Relaxed surfaces of Na3Li3Cr2F12 (Ia-3d)

Miller indices refer to the conventional cell with roughly a = 12.3 Å. A slab's termination, or an adsorbate's site, needn't be the most stable one. Unless it was free, the lattice is the bulk crystal's, which may come from another functional.

A (110) slab (16 Cr, 96 F, 24 Li and 24 Na atoms, net moment 48 μB), relaxed in r2SCAN+U with the first 84 atoms held:
160
Lattice="10.6044 0 0 -3.5348 9.998 0 0 0 32.137" pbc="T T F"
Na 2.651 0 11.739
Li 4.419 2.499 11.739
Na 6.186 4.999 11.739
Li -2.651 7.498 11.739
F 3.999 4.221 12.217
F 8.373 5.777 12.217
F 9.439 0.08 12.387
F 2.933 9.918 12.387
Na 7.953 1.875 12.822
Li 0.884 3.124 12.822
Li 0.884 6.874 12.822
Na 4.419 8.123 12.822
F -0.879 3.627 12.906
F 2.647 6.371 12.906
F 4.137 1.274 13.076
F -2.369 8.724 13.076
F 1.166 1.354 13.214
F 0.602 8.644 13.214
F 7.247 3.945 13.734
F 5.125 6.053 13.734
Cr 0 0 13.904
Cr 5.302 0 13.904
Cr -1.767 4.999 13.904
Cr 3.535 4.999 13.904
F 1.945 3.945 14.074
F -0.178 6.053 14.074
F 6.468 1.354 14.593
F 5.904 8.644 14.593
F 9.439 1.274 14.732
F 2.933 8.724 14.732
F 4.423 3.627 14.902
F 7.949 6.371 14.902
Na 2.651 1.875 14.986
Li 6.186 3.124 14.986
Li 6.186 6.874 14.986
Na -0.884 8.123 14.986
F 4.137 0.08 15.421
F -2.369 9.918 15.421
F -1.304 4.221 15.591
F 3.071 5.777 15.591
Na 7.953 0 16.068
Li -0.884 2.499 16.068
Na 0.884 4.999 16.068
Li 2.651 7.498 16.068
F 0.879 2.678 16.546
F 0.888 7.32 16.546
F 6.606 3.572 16.716
F 5.766 6.426 16.716
Li 4.419 0.625 17.151
F 3.357 2.12 17.235
Na 4.419 4.374 17.151
Na 7.953 5.624 17.151
F -1.59 7.878 17.235
Li -2.651 9.373 17.151
F 8.659 1.825 17.405
F 3.712 8.173 17.405
F 6.182 0.949 17.544
F 6.19 9.049 17.544
F 2.231 4.35 18.063
F -0.464 5.648 18.063
Cr 1.767 2.499 18.233
Cr 7.07 2.499 18.233
Cr 0 7.498 18.233
Cr 5.302 7.498 18.233
F 1.304 0.649 18.403
F 0.464 9.349 18.403
F 7.958 4.05 18.923
F 4.414 5.948 18.923
F 5.48 3.174 19.061
F 6.892 6.824 19.061
F 0.178 2.879 19.231
F 1.59 7.119 19.231
Na 9.721 0.625 19.315
Li -0.884 4.374 19.315
Li 2.651 5.624 19.315
Na 2.651 9.373 19.315
F 7.534 1.427 19.75
F 4.838 8.571 19.75
F 2.655 2.321 19.92
F -0.888 7.677 19.92
Na 2.651 0 20.398
Li 4.419 2.499 20.398
Na 6.186 4.999 20.398
Li -2.651 7.498 20.398
Na 0.989 5.119 7.766
F 7.956 2.511 7.896
F 4.447 6.77 7.949
F 2.195 1.467 8.006
F -0.404 8.638 8.098
Li 4.446 4.765 8.491
Na 4.245 0.692 8.565
Li 9.48 1.918 8.61
F 0.172 3.205 8.603
F 5.403 3.164 8.618
Li 7.995 5.607 8.604
F 6.991 7.041 8.615
Na -2.546 9.157 8.569
F 2.681 4.09 8.844
F -0.85 5.982 8.805
F 1.615 6.886 8.828
F 5.765 9.271 9.139
F 6.355 0.776 9.341
Cr 1.745 2.517 9.495
Cr 6.963 2.562 9.506
Cr 5.315 7.4 9.495
Cr 0.036 7.553 9.58
F 7.625 4.354 9.823
F 0.677 1.002 10.049
F 4.946 5.597 10.048
F 8.639 1.932 10.34
F 0.874 9.08 10.35
F 3.258 1.808 10.422
F -1.59 8.197 10.418
F 3.75 7.909 10.499
Li 9.63 0.326 10.628
Li 2.675 9.407 10.577
Na -0.861 4.49 10.735
Na 2.686 5.719 10.659
F 1.237 3.567 11.031
F 0.432 6.421 11.103
F 6.224 7.539 11.214
F 6.194 2.684 11.272
F 4.725 0.776 20.961
F -0.543 4.961 21.04
F 2.423 5.028 21.01
F -2.894 9.134 21.116
Na 0.924 6.719 21.363
F 9.673 1.212 21.542
Li 7.985 1.922 21.509
Li 4.384 8.074 21.469
F 2.648 8.702 21.538
Na 0.875 3.118 21.614
F 4.75 3.709 21.741
F 7.695 3.737 21.801
F 4.786 6.322 21.768
F 7.923 6.467 21.89
F 0.199 8.774 22.519
F 1.508 1.049 22.633
Cr -1.65 4.948 22.639
Cr 3.582 5.023 22.557
Cr 1.714 9.984 22.619
Cr 6.992 9.969 22.737
F 6.807 1.122 22.783
Li -1.456 7.865 22.824
F 5.436 8.796 22.78
F 2.433 6.384 23.237
F -0.626 3.574 23.266
F 2.499 3.636 23.252
F -0.466 6.379 23.338
Na 6.138 3.32 23.524
Na 6.319 6.714 23.568
F 4.366 1.306 23.658
Li 2.679 1.921 23.681
F -2.764 8.599 23.775
F 4.764 5.043 24.035
Li 1.169 7.405 23.97
F 7.723 4.998 24.073
F 2.212 9.033 24.209
F 9.823 0.739 24.274
Na 4.301 9.895 24.372

A (110) slab (16 Cr, 96 F, 24 Li and 24 Na atoms, net moment 48 μB), relaxed in r2SCAN+U with the first 84 atoms held:
160
Lattice="10.6044 0 0 -3.5348 9.998 0 0 0 32.137" pbc="T T F"
Cr 1.767 2.499 11.739
Cr 7.07 2.499 11.739
Cr 0 7.498 11.739
Cr 5.302 7.498 11.739
F 7.534 4.35 11.909
F 4.838 5.648 11.909
F 0.879 0.949 12.429
F 0.888 9.049 12.429
F 3.357 1.825 12.567
F -1.59 8.173 12.567
F 8.659 2.12 12.737
F 3.712 7.878 12.737
Li 9.721 0.625 12.822
Na -0.884 4.374 12.822
Na 2.651 5.624 12.822
Li 2.651 9.373 12.822
F 1.304 3.572 13.257
F 0.464 6.426 13.257
F 6.182 2.678 13.427
F 6.19 7.32 13.427
Na 2.651 0 13.904
Li 4.419 2.499 13.904
Na 6.186 4.999 13.904
Li -2.651 7.498 13.904
F 3.999 4.221 14.381
F 8.373 5.777 14.381
F 9.439 0.08 14.551
F 2.933 9.918 14.551
Na 7.953 1.875 14.986
Li 0.884 3.124 14.986
Li 0.884 6.874 14.986
Na 4.419 8.123 14.986
F -0.879 3.627 15.071
F 2.647 6.371 15.071
F 4.137 1.274 15.241
F -2.369 8.724 15.241
F 1.166 1.354 15.379
F 0.602 8.644 15.379
F 7.247 3.945 15.898
F 5.125 6.053 15.898
Cr 0 0 16.068
Cr 5.302 0 16.068
Cr -1.767 4.999 16.068
Cr 3.535 4.999 16.068
F 1.945 3.945 16.238
F -0.178 6.053 16.238
F 6.468 1.354 16.758
F 5.904 8.644 16.758
F 9.439 1.274 16.896
F 2.933 8.724 16.896
F 4.423 3.627 17.066
F 7.949 6.371 17.066
Na 2.651 1.875 17.151
Li 6.186 3.124 17.151
Li 6.186 6.874 17.151
Na -0.884 8.123 17.151
F 4.137 0.08 17.586
F -2.369 9.918 17.586
F -1.304 4.221 17.756
F 3.071 5.777 17.756
Na 7.953 0 18.233
Li -0.884 2.499 18.233
Na 0.884 4.999 18.233
Li 2.651 7.498 18.233
F 0.879 2.678 18.71
F 0.888 7.32 18.71
F 6.606 3.572 18.88
F 5.766 6.426 18.88
Li 4.419 0.625 19.315
Na 4.419 4.374 19.315
Na 7.953 5.624 19.315
Li -2.651 9.373 19.315
F 3.357 2.12 19.4
F -1.59 7.878 19.4
F 8.659 1.825 19.57
F 3.712 8.173 19.57
F 6.182 0.949 19.708
F 6.19 9.049 19.708
F 2.231 4.35 20.228
F -0.464 5.648 20.228
Cr 1.767 2.499 20.398
Cr 7.07 2.499 20.398
Cr 0 7.498 20.398
Cr 5.302 7.498 20.398
F 6.241 9.018 6.703
F 1.427 0.495 7.574
Cr 10.08 0.607 7.572
F 8.26 1.044 7.582
Na -0.978 5.951 7.987
F 1.874 6.649 8.15
F -0.186 2.389 8.157
F 2.464 3.782 8.209
F -2.204 7.634 8.223
Na 6.972 2.733 8.406
Li -1.237 9.053 8.428
Li 1.654 2.192 8.491
Na 6.207 7.538 8.464
F 8.134 4.593 8.916
F 0.331 4.832 9.212
F 2.213 9.747 9.173
F 6.514 9.792 9.214
Cr 2.15 5.235 9.328
F 4.033 5.481 9.28
Li 2.496 8.011 9.33
Li -0.955 3.441 9.565
Na 7.863 0.083 9.828
F 4.35 7.886 10.096
F 2.232 1.488 10.165
F 8.134 2.251 10.183
F -0.467 8.62 10.214
Li 7.925 5.56 10.499
F 5.568 2.88 10.567
Li 4.579 4.409 10.613
Na 4.422 0.654 10.668
F 6.837 7.076 10.678
F 1.641 6.737 10.778
Na -2.664 9.218 10.86
F 0.126 3.045 11.04
F 2.634 4.088 10.96
F -1.022 6.041 11.151
F 6.58 0.674 11.656
F 5.793 9.323 11.689
F 0.491 9.323 20.448
F 1.278 0.674 20.481
F 4.281 6.041 20.986
F 5.428 3.045 21.097
F 7.936 4.088 21.177
Na 2.638 9.218 21.277
F 6.943 6.737 21.359
Na 9.724 0.654 21.469
Li -0.723 4.409 21.524
F 1.535 7.076 21.459
F 0.265 2.88 21.57
Li 2.622 5.56 21.638
F 4.835 8.62 21.923
F 7.534 1.488 21.972
F 2.832 2.251 21.954
F -0.952 7.886 22.041
Na 2.561 0.083 22.309
Li 4.347 3.441 22.572
Cr 7.452 5.235 22.809
Li -2.806 8.011 22.806
F 5.634 4.832 22.925
F -1.27 5.481 22.857
F 1.212 9.792 22.923
F -3.089 9.747 22.964
F 2.831 4.593 23.221
Li 6.956 2.192 23.646
Na 1.67 2.733 23.731
Na 0.904 7.538 23.673
Li 4.066 9.053 23.709
F 7.766 3.782 23.928
F 3.098 7.634 23.914
F 5.116 2.389 23.98
F 7.176 6.649 23.987
Na 4.324 5.951 24.15
F 6.729 0.495 24.563
Cr 4.777 0.607 24.565
F 2.958 1.044 24.555
F 0.939 9.018 25.434

A (110) slab (16 Cr, 96 F, 24 Li and 24 Na atoms, net moment 48 μB), relaxed in r2SCAN+U with the first 80 atoms held:
160
Lattice="10.6044 0 0 -3.5348 9.998 0 0 0 31.967" pbc="T T F"
F 2.655 2.321 11.739
F -0.888 7.677 11.739
Na 2.651 0 12.217
Li 4.419 2.499 12.217
Na 6.186 4.999 12.217
Li -2.651 7.498 12.217
F 4.838 0.778 12.694
F -3.071 9.22 12.694
F -0.602 4.919 12.864
F 2.369 5.079 12.864
Li 7.953 1.875 13.299
Na 0.884 3.124 13.299
Na 0.884 6.874 13.299
Li 4.419 8.123 13.299
F 9.716 1.372 13.383
F 2.655 8.626 13.383
F 4.7 3.725 13.553
F 7.671 6.273 13.553
F 7.671 3.645 13.692
F 4.7 6.353 13.692
F 1.59 1.054 14.211
F 0.178 8.944 14.211
Cr 0 0 14.381
Cr 5.302 0 14.381
Cr -1.767 4.999 14.381
Cr 3.535 4.999 14.381
F 6.892 1.054 14.551
F 5.48 8.944 14.551
F 2.369 3.645 15.071
F -0.602 6.353 15.071
F -0.602 3.725 15.209
F 2.369 6.273 15.209
F 4.414 1.372 15.379
F -2.647 8.626 15.379
Li 2.651 1.875 15.463
Na 6.186 3.124 15.463
Na 6.186 6.874 15.463
Li -0.884 8.123 15.463
F 4.7 4.919 15.898
F 7.671 5.079 15.898
F 10.141 0.778 16.068
F 2.231 9.22 16.068
Na 7.953 0 16.546
Li -0.884 2.499 16.546
Na 0.884 4.999 16.546
Li 2.651 7.498 16.546
F 7.958 2.321 17.023
F 4.414 7.677 17.023
F 2.231 1.427 17.193
F -0.464 8.571 17.193
Na 4.419 0.625 17.628
Li 4.419 4.374 17.628
Li 7.953 5.624 17.628
Na -2.651 9.373 17.628
F 5.48 2.879 17.713
F 6.892 7.119 17.713
F 0.178 3.174 17.882
F 1.59 6.824 17.882
F 2.655 4.05 18.021
F -0.888 5.948 18.021
F 6.606 0.649 18.54
F 5.766 9.349 18.54
Cr 1.767 2.499 18.71
Cr 7.07 2.499 18.71
Cr 0 7.498 18.71
Cr 5.302 7.498 18.71
F 7.534 4.35 18.88
F 4.838 5.648 18.88
F 0.879 0.949 19.4
F 0.888 9.049 19.4
F 3.357 1.825 19.538
F -1.59 8.173 19.538
F 8.659 2.12 19.708
F 3.712 7.878 19.708
Li 9.721 0.625 19.793
Na -0.884 4.374 19.793
Na 2.651 5.624 19.793
Li 2.651 9.373 19.793
F 1.304 3.572 20.228
F 0.464 6.426 20.228
F -1.207 4.562 7.489
F 2.974 5.436 7.489
Na 0.884 4.999 7.998
Li -0.978 2.993 8.108
Li 2.745 7.005 8.108
Na 7.953 0 8.269
F 0.76 2.655 8.433
F 1.007 7.343 8.433
F 6.545 3.533 8.517
F 5.826 6.465 8.517
Na 4.421 4.385 8.751
Na 7.951 5.613 8.751
F 8.633 1.868 9.114
F 3.337 2.182 9.061
F -1.569 7.816 9.061
F 3.739 8.13 9.114
Li 4.378 0.781 9.183
Li -2.61 9.217 9.183
F 6.176 0.926 9.309
F 6.196 9.072 9.309
Cr 7.045 2.536 10.011
F 2.154 4.346 9.969
F -0.386 5.652 9.969
Cr 5.327 7.462 10.011
Cr 1.738 2.506 10.054
Cr 0.029 7.492 10.054
F 1.32 0.621 10.216
F 0.447 9.377 10.216
F 7.953 4.062 10.691
F 4.418 5.936 10.691
F 5.48 3.142 10.896
F 6.892 6.856 10.896
F 0.134 2.828 11.075
Li -0.894 4.372 11.143
Li 2.661 5.626 11.143
F 1.633 7.17 11.075
Na 9.74 0.642 11.176
Na 2.632 9.356 11.176
F 7.565 1.433 11.521
F 4.807 8.565 11.521
F 6.195 2.706 20.398
F 6.176 7.292 20.398
Na 6.186 4.999 20.721
Na 2.651 0 20.897
Li 4.466 2.396 20.871
Li 7.906 7.602 20.871
F 4.137 4.17 21.41
F 8.235 5.827 21.41
F 9.46 0.038 21.496
F 2.912 9.96 21.496
Li 0.868 3.088 21.988
F -0.845 3.804 22.016
F 2.612 6.194 22.016
Li 0.9 6.91 21.988
Na 7.974 1.738 22.09
Na 4.398 8.26 22.09
F 1.245 1.333 22.238
F 0.522 8.665 22.238
F 4.146 1.316 22.267
F -2.378 8.682 22.267
F 7.323 3.907 23.05
Cr 3.564 4.906 22.999
Cr -1.797 5.092 22.999
F 5.048 6.091 23.05
Cr 0.017 0.08 23.061
Cr 1.751 9.918 23.061
F 2.041 3.847 23.231
F -0.274 6.15 23.231
F 9.593 1.499 23.678
F 2.779 8.499 23.678
F 6.399 1.311 23.754
F 5.972 8.686 23.754
Na 2.713 1.682 24.048
Na -0.946 8.315 24.048
Li 6.075 3.008 24.052
Li 6.297 6.99 24.052
F 4.43 3.746 24.208
F 7.942 6.252 24.208
F 1.204 0.039 24.532
F 0.564 9.959 24.532

A (100) slab (16 Cr, 96 F, 24 Li and 24 Na atoms, net moment 48 μB), relaxed in r2SCAN+U with the first 64 atoms held:
160
Lattice="12.2449 0 0 0 12.2449 0 0 0 27.0649" pbc="T T F"
F 1.779 0.367 11.642
F 10.466 5.755 11.642
F 4.344 6.49 11.642
F 7.901 11.878 11.642
F 11.637 1.779 11.882
F 0.608 4.344 11.882
F 6.73 7.901 11.882
F 5.515 10.466 11.882
Cr 0 0 12.25
Cr 6.122 0 12.25
Li 3.061 1.531 12.25
Na 9.184 1.531 12.25
Na 3.061 4.592 12.25
Li 9.184 4.592 12.25
Cr 0 6.122 12.25
Cr 6.122 6.122 12.25
Li 3.061 7.653 12.25
Na 9.184 7.653 12.25
Na 3.061 10.714 12.25
Li 9.184 10.714 12.25
F 6.73 1.779 12.617
F 5.515 4.344 12.617
F 11.637 7.901 12.617
F 0.608 10.466 12.617
F 4.344 0.367 12.857
F 7.901 5.755 12.857
F 1.779 6.49 12.857
F 10.466 11.878 12.857
F 2.454 2.694 13.532
F 9.791 3.429 13.532
F 3.669 8.816 13.532
F 8.576 9.551 13.532
Na 0 3.061 13.78
Li 6.122 3.061 13.78
Li 0 9.184 13.78
Na 6.122 9.184 13.78
F 0.367 0.608 14.028
F 11.878 5.515 14.028
F 5.755 6.73 14.028
F 6.49 11.637 14.028
F 8.816 1.283 14.703
F 3.429 4.84 14.703
F 9.551 7.405 14.703
F 2.694 10.962 14.703
F 4.84 2.454 14.944
F 7.405 3.669 14.944
F 1.283 8.576 14.944
F 10.962 9.791 14.944
Li 1.531 0 15.311
Na 4.592 0 15.311
Li 7.653 0 15.311
Na 10.714 0 15.311
Cr 3.061 3.061 15.311
Cr 9.184 3.061 15.311
Na 1.531 6.122 15.311
Li 4.592 6.122 15.311
Na 7.653 6.122 15.311
Li 10.714 6.122 15.311
Cr 3.061 9.184 15.311
Cr 9.184 9.184 15.311
F 10.962 2.454 15.678
F 1.283 3.669 15.678
F 7.405 8.576 15.678
F 4.84 9.791 15.678
F 2.459 3.578 7.543
F 3.664 9.7 7.543
Na 0.358 2.986 7.682
Na 5.765 9.108 7.682
F 5.936 0.016 7.906
F 0.186 6.138 7.906
F 11.973 0.946 8.014
Li 5.654 1.829 8.019
F 6.395 7.069 8.014
Li 0.468 7.951 8.019
F 3.542 1.308 8.625
F 8.779 4.752 8.59
F 2.58 7.43 8.625
F 9.589 10.874 8.59
F 7.438 2.354 8.736
F 4.97 3.487 8.734
F 10.929 8.476 8.736
F 1.152 9.609 8.734
Li 10.848 0.026 9.007
Li 7.52 6.148 9.007
Li 1.547 5.969 9.107
Li 4.576 12.091 9.107
Na 1.497 0.174 9.19
Cr 9.113 3.03 9.246
Cr 3.16 3.097 9.201
Na 4.626 6.297 9.19
Cr 2.962 9.219 9.201
Cr 9.254 9.152 9.246
Na 10.705 6.021 9.256
Na 7.662 12.144 9.256
F 10.933 3.58 9.403
F 7.434 9.702 9.403
F 9.544 1.248 9.713
F 1.385 2.547 9.689
F 8.824 7.37 9.713
F 4.737 8.669 9.689
F 2.853 4.886 9.838
F 3.269 11.008 9.838
F 5.737 0.581 10.483
F 6.519 5.507 10.479
F 0.386 6.703 10.483
F 11.848 11.63 10.479
Li 12.239 3.047 10.705
Na 6.061 3.098 10.723
Na 0.062 9.22 10.723
Li 6.129 9.17 10.705
F 3.77 2.707 11.009
F 8.577 3.376 10.976
F 2.353 8.83 11.009
F 9.79 9.498 10.976
F 2.723 1.262 15.909
F 9.587 4.837 15.877
F 3.4 7.385 15.909
F 8.78 10.959 15.877
F 6.409 0.664 16.548
F 11.958 6.786 16.548
F 5.461 5.434 16.792
F 0.661 11.557 16.792
Li 12.22 3.124 16.888
Li 6.148 9.247 16.888
Na 6.199 3.152 17.106
F 3.605 3.394 17.131
Na 12.169 9.274 17.106
F 2.517 9.516 17.131
F 8.703 2.71 17.157
F 9.665 8.833 17.157
F 10.416 0.365 17.388
F 7.952 6.488 17.388
F 0.636 1.803 17.871
Li 3.654 4.996 17.933
F 1.86 5.698 17.868
F 5.487 7.925 17.871
Li 2.468 11.118 17.933
F 4.263 11.82 17.868
F 11.619 4.463 18.014
F 6.748 10.586 18.014
Na 9.219 4.733 18.188
Na 9.148 10.856 18.188
Cr 6.082 0.09 18.273
Na 2.908 1.587 18.324
Cr 0.041 6.212 18.273
Na 3.215 7.71 18.324
Cr 12.059 0.147 18.394
Cr 6.309 6.27 18.394
Li 9.433 1.452 18.518
Li 8.934 7.574 18.518
F 5.343 1.717 18.769
F 7.002 4.545 18.759
F 0.779 7.839 18.769
F 11.365 10.667 18.759
F 7.827 0.489 18.878
F 10.541 6.612 18.878
F 4.566 5.947 19.181
F 1.556 12.069 19.181
F 10.997 1.041 19.664
F 7.37 7.164 19.664
